Relaxed structures from a DFT study of Al on W's site at the ⟨100⟩ edge dislocation in W (Im-3m)

They can include metastable forms and reference structures, such as a clean host or a free molecule. Learned potentials proposed many of the starting structures, and made any amorphous part.

The defect in the dipole's cell (AlW587), relaxed in PBEsol with the first 380 atoms held:
588
Lattice="33.445 0 0 0.0809 31.2054 2.2307 0 0 8.9226" pbc="T T T"
W 2.45 0.112 2.232
W 15.821 0.064 2.232
W 5.795 0.27 2.232
W 12.425 0.322 2.232
W 9.115 0.389 2.233
W 24.232 1.835 2.231
W 20.968 1.888 2.232
W 27.504 1.912 2.231
W 30.802 2.045 2.232
W 17.658 2.068 2.232
W 0.664 2.185 2.232
W 3.999 2.333 2.232
W 14.274 2.309 2.232
W 7.396 2.539 2.232
W 10.779 2.627 2.232
W 22.636 4.068 2.231
W 25.859 4.076 2.231
W 19.402 4.161 2.232
W 29.096 4.163 2.231
W 16.137 4.323 2.232
W 32.348 4.284 2.231
W 2.171 4.414 2.232
W 12.809 4.541 2.233
W 5.481 4.56 2.232
W 8.957 4.834 2.232
W 21.084 6.326 2.231
W 24.266 6.288 2.231
W 27.449 6.329 2.231
W 17.896 6.437 2.232
W 30.641 6.422 2.231
W 0.392 6.541 2.232
W 14.69 6.59 2.232
W 3.595 6.667 2.232
W 11.393 6.681 2.233
W 6.807 6.814 2.232
W 22.718 8.534 2.231
W 25.854 8.534 2.232
W 19.59 8.608 2.232
W 28.993 8.598 2.231
W 16.487 8.743 2.232
W 32.126 8.707 2.232
W 1.792 8.837 2.232
W 13.454 8.913 2.232
W 4.85 8.987 2.232
W 7.802 9.185 2.233
W 10.563 9.183 2.232
W 21.205 10.814 2.231
W 24.3 10.77 2.231
W 27.401 10.803 2.231
W 18.135 10.932 2.232
W 30.495 10.9 2.231
W 0.12 11.032 2.232
W 15.109 11.109 2.232
W 3.159 11.185 2.232
W 12.132 11.34 2.232
W 6.156 11.366 2.233
W 9.147 11.52 2.232
W 31.969 13.237 2.232
W 16.683 13.304 2.232
W 1.557 13.392 2.232
W 13.679 13.516 2.232
W 4.576 13.559 2.232
W 7.603 13.698 2.233
W 10.657 13.694 2.232
W 33.437 15.603 2.232
W 3.022 15.76 2.233
W 6.063 15.893 2.233
W 9.124 15.944 2.233
W 12.184 15.875 2.233
W 1.46 17.969 2.232
W 4.512 18.101 2.233
W 13.72 18.072 2.232
W 7.584 18.179 2.233
W 10.661 18.172 2.233
W 2.935 20.306 2.233
W 6.028 20.403 2.233
W 9.13 20.437 2.233
W 12.224 20.392 2.233
W 4.436 22.608 2.233
W 7.576 22.673 2.232
W 10.712 22.672 2.233
W 2.789 24.784 2.233
W 5.981 24.877 2.233
W 9.164 24.918 2.233
W 12.345 24.88 2.233
W 1.082 26.922 2.233
W 4.334 27.044 2.233
W 14.027 27.045 2.232
W 7.571 27.131 2.233
W 10.794 27.138 2.233
W 32.765 29.021 2.232
W 15.771 29.138 2.232
W 2.628 29.161 2.232
W 5.926 29.295 2.233
W 12.462 29.318 2.232
W 9.198 29.371 2.233
W 17.608 31.142 2.232
W 30.98 31.095 2.232
W 0.782 0.036 4.463
W 4.119 0.189 4.463
W 14.101 0.205 4.463
W 7.46 0.346 4.463
W 10.766 0.388 4.463
W 22.601 1.844 4.462
W 25.863 1.861 4.462
W 19.317 1.969 4.462
W 29.15 1.976 4.462
W 32.454 2.115 4.462
W 15.971 2.182 4.463
W 2.324 2.257 4.463
W 5.684 2.424 4.463
W 12.457 2.529 4.462
W 9.075 2.605 4.463
W 21.022 4.102 4.462
W 24.245 4.059 4.462
W 27.475 4.113 4.462
W 17.77 4.238 4.462
W 30.719 4.221 4.462
W 0.532 4.348 4.462
W 14.488 4.428 4.463
W 3.808 4.481 4.462
W 7.179 4.674 4.463
W 10.594 4.912 4.462
W 22.674 6.297 4.462
W 25.855 6.3 4.462
W 19.489 6.374 4.462
W 29.042 6.37 4.462
W 16.29 6.512 4.463
W 32.237 6.48 4.462
W 1.988 6.603 4.462
W 5.187 6.731 4.463
W 13.061 6.655 4.463
W 8.479 6.904 4.462
W 24.284 8.525 4.462
W 21.151 8.563 4.462
W 27.423 8.559 4.462
W 30.56 8.65 4.462
W 18.032 8.67 4.462
W 0.24 8.77 4.463
W 14.951 8.826 4.463
W 3.329 8.908 4.463
W 11.968 9.009 4.462
W 6.335 9.067 4.464
W 9.197 9.36 4.463
W 22.75 10.782 4.462
W 25.85 10.777 4.462
W 28.95 10.845 4.462
W 19.666 10.865 4.462
W 16.614 11.014 4.463
W 32.033 10.962 4.462
W 1.644 11.107 4.463
W 13.614 11.212 4.463
W 4.661 11.273 4.463
W 7.637 11.475 4.463
W 10.658 11.481 4.463
W 0.043 13.313 4.463
W 15.179 13.408 4.463
W 3.068 13.475 4.463
W 6.085 13.639 4.463
W 12.176 13.619 4.463
W 9.13 13.722 4.463
W 1.507 15.683 4.463
W 4.54 15.831 4.463
W 13.7 15.797 4.463
W 7.59 15.933 4.464
W 10.656 15.926 4.463
W 2.984 18.04 4.463
W 12.194 18.133 4.463
W 6.046 18.15 4.464
W 9.123 18.187 4.464
W 4.48 20.361 4.463
W 7.579 20.429 4.463
W 10.68 20.424 4.464
W 2.869 22.557 4.463
W 6.007 22.647 4.463
W 12.279 22.643 4.463
W 9.146 22.681 4.463
W 4.387 24.836 4.464
W 7.574 24.906 4.463
W 10.756 24.91 4.463
W 2.711 26.986 4.463
W 5.955 27.093 4.463
W 9.185 27.148 4.463
W 12.408 27.104 4.463
W 0.975 29.091 4.463
W 4.28 29.231 4.463
W 14.113 29.237 4.463
W 7.566 29.345 4.463
W 10.829 29.363 4.463
W 32.647 31.17 4.463
W 2.45 0.112 6.693
W 15.821 0.064 6.694
W 5.795 0.27 6.694
W 12.425 0.322 6.694
W 9.115 0.389 6.694
W 24.232 1.835 6.693
W 20.968 1.888 6.693
W 27.504 1.912 6.693
W 30.802 2.045 6.693
W 17.658 2.068 6.693
W 0.664 2.185 6.693
W 3.999 2.333 6.693
W 14.274 2.309 6.694
W 7.396 2.539 6.694
W 10.779 2.627 6.694
W 22.636 4.068 6.693
W 25.859 4.076 6.693
W 19.402 4.161 6.693
W 29.096 4.163 6.693
W 16.137 4.323 6.693
W 32.348 4.284 6.693
W 2.171 4.414 6.693
W 12.809 4.541 6.694
W 5.481 4.56 6.694
W 8.957 4.834 6.694
W 21.084 6.326 6.693
W 24.266 6.288 6.693
W 27.449 6.329 6.693
W 17.896 6.437 6.693
W 30.641 6.422 6.693
W 0.392 6.541 6.693
W 14.69 6.59 6.693
W 3.595 6.667 6.693
W 11.393 6.681 6.694
W 6.807 6.814 6.693
W 22.718 8.534 6.693
W 25.854 8.534 6.693
W 19.59 8.608 6.693
W 28.993 8.598 6.693
W 16.487 8.743 6.693
W 32.126 8.707 6.693
W 1.792 8.837 6.693
W 13.454 8.913 6.693
W 4.85 8.987 6.694
W 7.802 9.185 6.694
W 10.563 9.183 6.694
W 21.205 10.814 6.693
W 24.3 10.77 6.692
W 27.401 10.803 6.693
W 18.135 10.932 6.693
W 30.495 10.9 6.693
W 0.12 11.032 6.693
W 15.109 11.109 6.693
W 3.159 11.185 6.693
W 12.132 11.34 6.693
W 6.156 11.366 6.694
W 9.147 11.52 6.694
W 31.969 13.237 6.693
W 16.683 13.304 6.693
W 1.557 13.392 6.693
W 13.679 13.516 6.694
W 4.576 13.559 6.694
W 7.603 13.698 6.694
W 10.657 13.694 6.694
W 33.437 15.603 6.694
W 3.022 15.76 6.694
W 6.063 15.893 6.694
W 9.124 15.944 6.694
W 12.184 15.875 6.694
W 1.46 17.969 6.694
W 4.512 18.101 6.694
W 13.72 18.072 6.694
W 7.584 18.179 6.694
W 10.661 18.172 6.694
W 2.935 20.306 6.694
W 6.028 20.403 6.694
W 9.13 20.437 6.694
W 12.224 20.392 6.694
W 4.436 22.608 6.694
W 7.576 22.673 6.694
W 10.712 22.672 6.694
W 2.789 24.784 6.694
W 5.981 24.877 6.694
W 9.164 24.918 6.694
W 12.345 24.88 6.694
W 1.082 26.922 6.694
W 4.334 27.044 6.694
W 14.027 27.045 6.694
W 7.571 27.131 6.694
W 10.794 27.138 6.694
W 32.765 29.021 6.693
W 15.771 29.138 6.694
W 2.628 29.161 6.694
W 5.926 29.295 6.694
W 12.462 29.318 6.694
W 9.198 29.371 6.694
W 17.608 31.142 6.693
W 30.98 31.095 6.693
W 0.782 0.036 8.924
W 4.119 0.189 8.924
W 14.101 0.205 8.925
W 7.46 0.346 8.925
W 10.766 0.388 8.925
W 22.601 1.844 8.924
W 25.863 1.861 8.924
W 19.317 1.969 8.924
W 29.15 1.976 8.924
W 32.454 2.115 8.924
W 15.971 2.182 8.924
W 2.324 2.257 8.924
W 5.684 2.424 8.925
W 12.457 2.529 8.924
W 9.075 2.605 8.925
W 21.022 4.102 8.924
W 24.245 4.059 8.924
W 27.475 4.113 8.924
W 17.77 4.238 8.924
W 30.719 4.221 8.924
W 0.532 4.348 8.924
W 14.488 4.428 8.925
W 3.808 4.481 8.924
W 7.179 4.674 8.924
W 10.594 4.912 8.924
W 22.674 6.297 8.924
W 25.855 6.3 8.924
W 19.489 6.374 8.924
W 29.042 6.37 8.923
W 16.29 6.512 8.924
W 32.237 6.48 8.924
W 1.988 6.603 8.924
W 5.187 6.731 8.925
W 13.061 6.655 8.925
W 8.479 6.904 8.924
W 24.284 8.525 8.924
W 21.151 8.563 8.924
W 27.423 8.559 8.924
W 30.56 8.65 8.924
W 18.032 8.67 8.924
W 0.24 8.77 8.924
W 14.951 8.826 8.924
W 3.329 8.908 8.924
W 11.968 9.009 8.924
W 6.335 9.067 8.925
W 9.196 9.36 8.925
W 22.75 10.782 8.924
W 25.85 10.777 8.924
W 28.95 10.845 8.924
W 19.666 10.865 8.924
W 16.614 11.014 8.925
W 32.033 10.962 8.924
W 1.644 11.107 8.925
W 13.614 11.212 8.924
W 4.661 11.273 8.925
W 7.637 11.475 8.925
W 10.658 11.481 8.925
W 0.043 13.313 8.925
W 15.179 13.408 8.924
W 3.068 13.475 8.924
W 6.085 13.639 8.925
W 12.176 13.619 8.925
W 9.13 13.722 8.925
W 1.507 15.683 8.924
W 4.54 15.831 8.924
W 13.7 15.797 8.924
W 7.59 15.933 8.924
W 10.656 15.926 8.924
W 2.984 18.04 8.924
W 12.194 18.133 8.924
W 6.046 18.15 8.924
W 9.123 18.187 8.924
W 4.48 20.361 8.924
W 7.579 20.429 8.924
W 10.68 20.424 8.924
W 2.869 22.557 8.924
W 6.007 22.647 8.924
W 12.279 22.643 8.924
W 9.146 22.681 8.924
W 4.387 24.836 8.924
W 7.574 24.906 8.924
W 10.756 24.91 8.924
W 2.711 26.986 8.924
W 5.955 27.093 8.924
W 9.185 27.148 8.924
W 12.408 27.104 8.924
W 0.975 29.091 8.924
W 4.28 29.231 8.924
W 14.113 29.237 8.924
W 7.566 29.345 8.924
W 10.829 29.363 8.924
W 32.647 31.17 8.924
W 22.768 13.035 2.231
W 25.846 13.026 2.231
W 19.71 13.136 2.232
W 28.918 13.104 2.232
W 21.245 15.336 2.23
W 24.305 15.26 2.232
W 27.368 15.311 2.229
W 30.409 15.447 2.232
W 18.221 15.511 2.232
W 15.211 15.705 2.232
W 22.774 17.514 2.233
W 25.826 17.502 2.234
W 28.851 17.648 2.231
W 19.758 17.704 2.23
W 31.87 17.816 2.231
W 16.752 17.908 2.231
W 24.286 19.69 2.212
W 27.274 19.835 2.235
W 21.314 19.885 2.233
W 30.266 20.025 2.23
W 18.334 20.107 2.229
W 33.307 20.176 2.232
W 15.301 20.277 2.232
W 22.92 22.049 2.225
W 25.616 21.994 2.238
W 28.562 22.22 2.225
W 20.013 22.303 2.227
W 31.629 22.371 2.23
W 1.3 22.5 2.232
W 16.957 22.465 2.232
W 13.844 22.598 2.231
W 26.592 24.383 2.231
W 22.047 24.537 2.222
W 29.82 24.538 2.231
W 18.749 24.617 2.232
W 33.032 24.666 2.233
W 15.537 24.767 2.232
W 24.47 26.373 2.236
W 27.932 26.637 2.229
W 20.615 26.672 2.229
W 31.251 26.79 2.231
W 17.293 26.882 2.232
W 22.65 28.579 2.23
W 26.031 28.665 2.228
W 19.153 28.899 2.231
W 29.425 28.87 2.232
W 24.314 30.817 2.231
W 21.003 30.886 2.232
W 27.632 30.935 2.232
W 24.306 13.018 4.462
W 21.235 13.076 4.462
W 27.383 13.056 4.462
W 18.192 13.214 4.462
W 30.446 13.166 4.462
W 22.773 15.281 4.462
W 25.839 15.27 4.462
W 19.73 15.415 4.462
W 28.89 15.374 4.462
W 31.923 15.524 4.463
W 16.717 15.607 4.462
W 24.3 17.49 4.462
W 21.256 17.594 4.462
W 27.345 17.563 4.462
W 30.36 17.735 4.463
W 18.257 17.809 4.462
W 33.385 17.895 4.462
W 15.241 17.998 4.463
W 22.778 19.723 4.462
W 25.794 19.717 4.462
W 28.764 19.938 4.462
W 19.833 20.01 4.463
W 31.782 20.102 4.463
W 1.394 20.245 4.463
W 16.826 20.196 4.462
W 13.768 20.342 4.462
W 24.244 21.821 4.462
W 27.091 22.142 4.462
W 21.484 22.212 4.463
W 30.091 22.3 4.463
W 18.493 22.384 4.462
W 33.183 22.438 4.463
W 15.406 22.537 4.463
W 24.933 24.3 4.463
W 28.226 24.474 4.462
W 20.376 24.556 4.462
W 31.431 24.604 4.463
W 1.19 24.727 4.463
W 17.145 24.694 4.462
W 13.943 24.832 4.462
W 22.83 26.299 4.463
W 26.235 26.53 4.462
W 29.612 26.724 4.462
W 18.942 26.78 4.462
W 32.894 26.858 4.463
W 15.661 26.967 4.463
W 24.352 28.604 4.462
W 20.97 28.68 4.463
W 27.741 28.779 4.462
W 31.101 28.948 4.462
W 17.457 29.025 4.462
W 22.662 30.819 4.462
W 25.969 30.86 4.462
W 19.328 31.001 4.462
W 29.309 31.016 4.462
W 22.768 13.034 6.693
W 25.846 13.026 6.693
W 19.71 13.136 6.692
W 28.918 13.104 6.692
W 21.245 15.336 6.695
W 24.305 15.26 6.692
W 27.368 15.311 6.694
W 30.409 15.447 6.693
W 18.221 15.51 6.693
W 15.211 15.705 6.693
W 22.774 17.515 6.692
W 25.826 17.502 6.691
W 28.851 17.648 6.694
W 19.758 17.704 6.695
W 31.87 17.816 6.693
W 16.752 17.908 6.694
W 24.287 19.69 6.712
W 27.275 19.836 6.69
W 21.315 19.885 6.692
W 30.267 20.025 6.696
W 18.334 20.107 6.696
W 33.307 20.176 6.693
W 15.301 20.277 6.693
W 22.92 22.047 6.7
W 25.616 21.996 6.686
W 28.562 22.219 6.699
W 20.013 22.303 6.699
W 31.629 22.371 6.695
W 1.3 22.5 6.694
W 16.958 22.465 6.693
W 13.844 22.598 6.694
W 26.592 24.384 6.693
W 22.048 24.536 6.701
W 29.82 24.538 6.695
W 18.749 24.617 6.693
W 33.032 24.666 6.693
W 15.537 24.767 6.693
W 24.47 26.373 6.688
W 27.932 26.637 6.695
W 20.616 26.671 6.695
W 31.251 26.791 6.695
W 17.294 26.882 6.693
W 22.649 28.58 6.695
W 26.031 28.665 6.695
W 19.153 28.899 6.694
W 29.425 28.87 6.693
W 24.314 30.817 6.693
W 21.003 30.886 6.693
W 27.632 30.936 6.692
W 24.306 13.019 8.923
W 21.234 13.075 8.923
W 27.384 13.056 8.923
W 18.192 13.216 8.924
W 30.446 13.167 8.924
W 22.771 15.279 8.924
W 25.84 15.27 8.923
W 19.729 15.412 8.924
W 28.892 15.371 8.923
W 31.925 15.524 8.924
W 16.715 15.608 8.924
W 24.298 17.471 8.924
W 21.258 17.596 8.923
W 27.343 17.561 8.924
W 30.358 17.734 8.924
W 18.259 17.809 8.924
W 33.384 17.896 8.924
W 15.242 17.999 8.924
W 22.781 19.728 8.924
W 25.79 19.711 8.923
W 28.762 19.937 8.924
W 19.837 20.015 8.924
W 31.78 20.104 8.924
W 1.394 20.245 8.925
W 16.828 20.199 8.924
W 13.768 20.343 8.924
Al 24.262 21.811 8.924
W 27.009 22.136 8.923
W 21.559 22.224 8.925
W 30.069 22.3 8.924
W 18.515 22.387 8.924
W 33.18 22.438 8.924
W 15.41 22.536 8.924
W 24.897 24.281 8.925
W 28.228 24.466 8.924
W 20.376 24.554 8.923
W 31.431 24.602 8.924
W 1.19 24.726 8.924
W 17.144 24.693 8.924
W 13.942 24.832 8.924
W 22.834 26.281 8.924
W 26.214 26.505 8.924
W 29.603 26.721 8.924
W 18.939 26.778 8.923
W 32.892 26.856 8.924
W 15.661 26.967 8.924
W 24.353 28.601 8.923
W 20.971 28.68 8.924
W 27.738 28.776 8.923
W 31.102 28.948 8.924
W 17.458 29.025 8.924
W 22.662 30.819 8.923
W 25.968 30.861 8.923
W 19.328 31.002 8.924
W 29.306 31.014 8.923
